Relaxed structures: Pnma Cr3C2(001) on P-3m1 Ta2C(0001)

4 cells of Cr3C2(001) on 7 of Ta2C(0001), with [010] along [1-100]; the film is strained by −0.1% and −3.7% in the plane and +1.8% along its normal. The learned potential PET-MAD placed the film on the substrate, for up to three pairs of terminations. DFT then relaxed up to 6 Å on each side of the interface, with the rest of the substrate held and the rest of the film rigid, and the same atoms of each slab alone.

The interface (53 C, 48 Cr and 42 Ta atoms), relaxed in r2SCAN+rVV10:
143
Lattice="0 5.3739 0 -10.8592 -2.6869 0 0 0 38.4" pbc="T T F"
Ta -9.307 -1.787 7.005
Ta -10.858 0.9 7.005
Ta -7.755 0.9 7.005
Ta -4.653 0.9 7.005
Ta -1.55 0.9 7.005
Ta -6.204 3.587 7.005
Ta -3.101 3.587 7.005
C -10.854 -2.683 8.271
C -9.303 0.004 8.271
C -6.201 0.004 8.271
C -3.098 0.004 8.271
C -7.752 2.691 8.271
C -4.649 2.691 8.271
C -1.547 2.691 8.271
Ta -10.854 -0.892 9.517
Ta -7.752 -0.892 9.517
Ta -4.649 -0.892 9.517
Ta -9.303 1.795 9.517
Ta -6.2 1.795 9.517
Ta -3.098 1.795 9.517
Ta -1.546 4.482 9.517
Ta -9.308 -1.791 11.932
Ta -7.757 0.896 11.932
Ta -4.654 0.896 11.932
Ta -1.551 0.896 11.932
Ta -6.205 3.583 11.932
Ta -3.103 3.583 11.932
Ta 0 3.583 11.932
C -9.308 0 13.185
C -6.205 0 13.185
C -3.103 0 13.185
C 0 0 13.185
C -7.757 2.687 13.185
C -4.654 2.687 13.185
C -1.551 2.687 13.185
Ta -7.757 -0.896 14.437
Ta -4.654 -0.896 14.437
Ta -9.308 1.791 14.437
Ta -6.205 1.791 14.437
Ta -3.103 1.791 14.437
Ta 0 1.791 14.437
Ta -1.551 4.478 14.437
Ta -6.199 3.585 16.848
Ta -9.297 -1.779 16.9
Ta -10.842 0.898 16.885
Ta -7.77 0.903 16.865
Ta -4.636 0.889 16.853
Ta -1.55 0.909 16.873
Ta -3.088 3.586 16.866
C -6.177 -0.005 18.066
C -3.09 0.018 18.121
C -10.84 2.687 18.093
C -7.773 2.686 18.108
C -4.651 2.694 18.069
C -1.581 2.673 18.126
C -9.278 0.009 18.164
Ta -6.223 1.796 19.283
Ta -0.027 1.801 19.345
Ta -1.517 4.485 19.344
Ta -7.635 -0.89 19.389
Ta -4.62 -0.909 19.384
Ta -3.212 1.8 19.445
Ta -9.334 1.789 19.472
Cr -5.628 0.483 21.497
Cr -5.663 3.116 21.507
Cr -0.11 0.428 21.592
Cr -0.113 3.158 21.583
Cr -7.661 1.742 21.689
C -4.123 1.792 21.716
Cr -2.13 1.759 21.699
Cr -2.313 4.454 21.688
Cr -7.909 -0.897 21.85
C -4.262 -0.909 21.791
C -9.587 1.785 21.863
C -9.841 -0.899 22.326
C -7.139 0.435 23.088
C -1.717 0.429 23.077
C -7.155 3.108 23.069
C -1.716 3.11 23.064
Cr -3.72 0.45 23.227
Cr -3.723 3.096 23.228
Cr -9.139 0.503 23.432
Cr -9.138 3.056 23.427
Cr -5.785 -0.912 23.612
Cr -5.79 1.781 23.679
Cr -0.422 4.463 23.73
Cr -0.387 1.778 23.78
C -3.604 4.462 24.74
C -3.594 1.775 24.762
C -8.929 -0.911 24.966
C -8.921 1.777 24.985
Cr -2.051 0.428 25.128
Cr -7.364 3.129 25.148
Cr -2.049 3.127 25.125
Cr -7.368 0.427 25.154
Cr -10.2 -2.252 25.701
Cr -10.198 0.429 25.703
Cr -4.705 0.427 25.688
Cr -4.704 3.126 25.688
C -6.224 -0.911 26.023
C -6.238 1.778 26.012
C -0.891 1.777 25.991
C -0.889 4.464 25.993
Cr -8.514 -0.909 27.144
Cr -8.514 1.778 27.144
Cr -3.084 1.778 27.144
Cr -3.084 4.465 27.144
Cr -6.453 0.433 27.536
Cr -1.023 0.433 27.536
Cr -6.453 3.12 27.536
Cr -1.023 3.12 27.536
C -9.864 -2.253 27.732
C -9.864 0.434 27.732
C -4.434 0.434 27.732
C -4.434 3.121 27.732
C -6.968 -0.912 28.926
C -6.968 1.775 28.926
C -1.538 1.775 28.926
C -1.538 4.462 28.926
Cr -10.409 -0.911 29.128
Cr -4.979 -0.911 29.128
Cr -10.409 1.776 29.128
Cr -4.979 1.776 29.128
Cr -8.365 0.435 29.369
Cr -2.935 0.435 29.369
Cr -8.365 3.122 29.369
Cr -2.935 3.122 29.369
C -10.704 -2.255 30.711
C -10.704 0.432 30.711
C -5.274 0.432 30.711
C -5.274 3.119 30.711
Cr -6.76 -0.913 30.914
Cr -6.76 1.774 30.914
Cr -1.331 1.774 30.914
Cr -1.331 4.461 30.914
Cr -9.374 -0.912 31.31
Cr -3.945 -0.912 31.31
Cr -9.374 1.775 31.31
Cr -3.945 1.775 31.31
C -8.009 0.431 31.472
C -2.58 0.431 31.472
C -8.009 3.118 31.472
C -2.58 3.118 31.472

The strained slab of Pnma Cr3C2(001) alone (32 C and 48 Cr atoms), relaxed in r2SCAN+rVV10:
80
Lattice="0 5.3739 0 -10.8592 -2.6869 0 0 0 23.04" pbc="T T F"
Cr -5.605 0.419 6.587
Cr -0.175 0.419 6.587
Cr -5.605 3.106 6.587
Cr -0.175 3.106 6.587
Cr -7.655 -0.925 6.764
Cr -7.655 1.762 6.764
Cr -2.226 1.762 6.764
Cr -2.226 4.449 6.764
C -9.673 -0.925 6.969
C -4.243 -0.925 6.969
C -9.673 1.762 6.969
C -4.244 1.762 6.97
C -7.103 0.419 8.074
C -1.674 0.419 8.074
C -7.103 3.106 8.074
C -1.674 3.106 8.074
Cr -9.071 0.417 8.327
Cr -3.641 0.417 8.327
Cr -9.071 3.104 8.327
Cr -3.641 3.105 8.327
Cr -5.727 -0.924 8.642
Cr -5.727 1.763 8.642
Cr -0.297 1.763 8.642
Cr -0.297 4.45 8.642
C -8.899 -0.926 9.851
C -8.899 1.761 9.851
C -3.47 1.761 9.851
C -3.47 4.448 9.851
Cr -7.341 0.418 10.134
Cr -1.911 0.418 10.134
Cr -7.341 3.105 10.134
Cr -1.911 3.105 10.134
Cr -10.076 -2.269 10.693
Cr -10.076 0.418 10.693
Cr -4.647 0.418 10.693
Cr -4.647 3.105 10.693
C -6.188 -0.926 10.993
C -6.188 1.761 10.993
C -0.759 1.761 10.993
C -0.759 4.448 10.993
Cr -8.441 -0.925 12.134
Cr -8.441 1.762 12.134
Cr -3.011 1.762 12.134
Cr -3.011 4.449 12.134
Cr -6.38 0.417 12.526
Cr -0.95 0.417 12.526
Cr -6.38 3.104 12.526
Cr -0.95 3.104 12.526
C -9.791 -2.269 12.722
C -9.791 0.418 12.722
C -4.361 0.418 12.722
C -4.361 3.105 12.722
C -6.895 -0.928 13.916
C -6.895 1.759 13.916
C -1.465 1.759 13.916
C -1.465 4.446 13.916
Cr -10.335 -0.927 14.118
Cr -4.906 -0.927 14.118
Cr -10.335 1.76 14.118
Cr -4.906 1.76 14.118
Cr -8.292 0.419 14.359
Cr -2.862 0.419 14.359
Cr -8.292 3.106 14.359
Cr -2.862 3.106 14.359
C -10.631 -2.271 15.701
C -10.631 0.416 15.701
C -5.201 0.416 15.701
C -5.201 3.103 15.701
Cr -6.687 -0.929 15.904
Cr -6.687 1.759 15.904
Cr -1.258 1.759 15.904
Cr -1.258 4.445 15.904
Cr -9.301 -0.928 16.301
Cr -3.872 -0.928 16.301
Cr -9.301 1.759 16.301
Cr -3.872 1.759 16.301
C -7.936 0.415 16.462
C -2.507 0.415 16.462
C -7.936 3.102 16.462
C -2.507 3.102 16.462

The interface (53 C, 48 Cr and 42 Ta atoms), relaxed in r2SCAN+rVV10:
143
Lattice="0 5.3739 0 -10.8592 -2.6869 0 0 0 38.4" pbc="T T F"
Ta -9.307 -1.787 7.053
Ta -10.858 0.9 7.053
Ta -7.755 0.9 7.053
Ta -4.653 0.9 7.053
Ta -1.55 0.9 7.053
Ta -6.204 3.587 7.053
Ta -3.101 3.587 7.053
C -10.854 -2.683 8.32
C -9.303 0.004 8.32
C -6.201 0.004 8.32
C -3.098 0.004 8.32
C -7.752 2.691 8.32
C -4.649 2.691 8.32
C -1.547 2.691 8.32
Ta -10.854 -0.892 9.565
Ta -7.752 -0.892 9.565
Ta -4.649 -0.892 9.565
Ta -9.303 1.795 9.565
Ta -6.2 1.795 9.565
Ta -3.098 1.795 9.565
Ta -1.546 4.482 9.565
Ta -9.308 -1.791 11.981
Ta -7.757 0.896 11.981
Ta -4.654 0.896 11.981
Ta -1.551 0.896 11.981
Ta -6.205 3.583 11.981
Ta -3.103 3.583 11.981
Ta 0 3.583 11.981
C -9.308 0 13.233
C -6.205 0 13.233
C -3.103 0 13.233
C 0 0 13.233
C -7.757 2.687 13.233
C -4.654 2.687 13.233
C -1.551 2.687 13.233
Ta -7.757 -0.896 14.485
Ta -4.654 -0.896 14.485
Ta -9.308 1.791 14.485
Ta -6.205 1.791 14.485
Ta -3.103 1.791 14.485
Ta 0 1.791 14.485
Ta -1.551 4.478 14.485
Ta -9.3 -1.784 16.904
Ta -10.851 0.877 16.891
Ta -7.754 0.9 16.91
Ta -1.556 0.906 16.883
Ta -3.134 3.586 16.935
Ta -4.658 0.895 16.97
Ta -6.184 3.585 16.957
C -10.848 -2.669 18.091
C -9.306 0 18.139
C -1.537 2.654 18.113
C -6.209 -0.015 18.182
C -3.12 0.023 18.172
C -7.776 2.694 18.16
C -4.635 2.686 18.236
Ta -1.544 4.476 19.251
Ta -7.775 -0.883 19.438
Ta -9.34 1.787 19.397
Ta -6.261 1.795 19.392
Ta -10.81 -0.916 19.463
Ta -3.013 1.797 19.471
Ta -4.651 -0.9 19.604
C -7.902 1.721 21.031
C -2.75 4.408 21.035
Cr -1.165 0.401 21.508
Cr -1.144 3.112 21.513
C -7.88 -0.933 21.627
Cr -6.5 0.406 21.643
C -2.523 1.756 21.617
Cr -6.504 3.109 21.611
Cr -9.211 0.418 21.908
Cr -9.217 3.083 21.878
Cr -3.792 0.38 22.04
C -10.671 -0.94 22.143
Cr -3.789 3.115 22.072
C -5.243 -0.935 22.37
C -10.809 1.754 22.381
C -5.309 1.753 22.447
Cr -7.57 1.749 23.55
Cr -7.579 -0.938 23.593
Cr -2.157 1.748 23.599
Cr -2.126 4.438 23.564
Cr -0.053 0.419 23.817
Cr -0.06 3.083 23.822
Cr -5.495 0.4 23.912
Cr -5.502 3.101 23.911
C -8.936 0.415 24.049
C -3.486 0.396 24.096
C -8.934 3.085 24.052
C -3.487 3.103 24.104
C -0.615 1.75 25.227
C -0.608 4.438 25.221
C -6.058 -0.936 25.276
C -6.054 1.75 25.272
Cr -9.475 -0.937 25.432
Cr -9.486 1.75 25.433
Cr -4.039 -0.936 25.47
Cr -4.04 1.748 25.47
Cr -7.416 0.409 25.789
Cr -1.964 0.405 25.776
Cr -7.417 3.09 25.794
Cr -1.967 3.095 25.775
C -9.665 -2.28 26.981
C -9.665 0.407 26.981
C -4.235 0.407 26.981
C -4.235 3.094 26.981
Cr -5.784 -0.936 27.278
Cr -5.784 1.75 27.278
Cr -0.355 1.75 27.278
Cr -0.355 4.437 27.278
Cr -8.496 -0.938 27.83
Cr -8.496 1.749 27.83
Cr -3.066 1.749 27.83
Cr -3.066 4.436 27.83
C -6.95 0.406 28.119
C -1.52 0.406 28.119
C -6.95 3.093 28.119
C -1.52 3.093 28.119
Cr -10.155 -2.278 29.297
Cr -10.155 0.409 29.297
Cr -4.725 0.409 29.297
Cr -4.725 3.096 29.297
Cr -6.797 -0.938 29.672
Cr -6.797 1.749 29.672
Cr -1.368 1.749 29.672
Cr -1.368 4.436 29.672
C -8.771 -0.939 29.892
C -8.771 1.748 29.892
C -3.342 1.748 29.892
C -3.342 4.435 29.892
C -6.179 0.404 30.96
C -0.75 0.404 30.96
C -6.179 3.091 30.96
C -0.75 3.091 30.96
Cr -8.235 0.403 31.216
Cr -2.805 0.403 31.216
Cr -8.235 3.09 31.216
Cr -2.805 3.09 31.216
Cr -10.261 -0.939 31.392
Cr -4.831 -0.939 31.392
Cr -10.261 1.748 31.392
Cr -4.831 1.748 31.392

The strained slab of Pnma Cr3C2(001) alone (32 C and 48 Cr atoms), relaxed in r2SCAN+rVV10:
80
Lattice="0 5.3739 0 -10.8592 -2.6869 0 0 0 23.04" pbc="T T F"
C -7.878 -0.916 6.587
C -7.878 1.771 6.587
C -2.448 1.771 6.587
C -2.448 4.458 6.587
Cr -6.53 0.427 6.75
Cr -1.101 0.427 6.75
Cr -6.53 3.114 6.75
Cr -1.101 3.114 6.75
Cr -9.14 -2.259 7.112
Cr -9.14 0.428 7.112
Cr -3.711 0.428 7.112
Cr -3.711 3.115 7.112
C -10.616 -0.916 7.36
C -5.186 -0.916 7.36
C -10.616 1.771 7.36
C -5.186 1.771 7.36
Cr -7.557 -0.916 8.69
Cr -7.557 1.771 8.69
Cr -2.127 1.771 8.69
Cr -2.127 4.458 8.69
Cr -5.501 0.428 8.916
Cr -0.071 0.427 8.916
Cr -5.501 3.115 8.916
Cr -0.071 3.115 8.916
C -8.933 0.428 9.14
C -3.503 0.428 9.14
C -8.933 3.115 9.14
C -3.503 3.115 9.14
C -6.037 -0.916 10.313
C -6.037 1.771 10.313
C -0.607 1.771 10.313
C -0.607 4.458 10.313
Cr -9.456 -0.916 10.522
Cr -4.026 -0.916 10.522
Cr -9.456 1.771 10.522
Cr -4.026 1.771 10.522
Cr -7.391 0.427 10.88
Cr -1.962 0.427 10.88
Cr -7.391 3.114 10.88
Cr -1.962 3.114 10.88
C -9.649 -2.259 12.051
C -9.649 0.428 12.051
C -4.219 0.428 12.051
C -4.219 3.115 12.051
Cr -5.768 -0.916 12.348
Cr -5.768 1.771 12.348
Cr -0.339 1.771 12.348
Cr -0.339 4.458 12.348
Cr -8.48 -0.917 12.9
Cr -8.48 1.77 12.9
Cr -3.05 1.77 12.9
Cr -3.05 4.457 12.9
C -6.934 0.427 13.19
C -1.504 0.427 13.19
C -6.934 3.114 13.19
C -1.504 3.114 13.19
Cr -10.139 -2.257 14.367
Cr -10.139 0.43 14.367
Cr -4.709 0.43 14.367
Cr -4.709 3.117 14.367
Cr -6.781 -0.917 14.742
Cr -6.781 1.77 14.742
Cr -1.352 1.77 14.742
Cr -1.352 4.457 14.742
C -8.755 -0.918 14.961
C -8.755 1.769 14.961
C -3.326 1.769 14.961
C -3.326 4.456 14.961
C -6.163 0.425 16.03
C -0.734 0.425 16.03
C -6.163 3.112 16.03
C -0.734 3.112 16.03
Cr -8.219 0.424 16.286
Cr -2.789 0.424 16.286
Cr -8.219 3.111 16.286
Cr -2.789 3.111 16.286
Cr -10.245 -0.917 16.462
Cr -4.815 -0.918 16.462
Cr -10.245 1.769 16.462
Cr -4.815 1.769 16.462
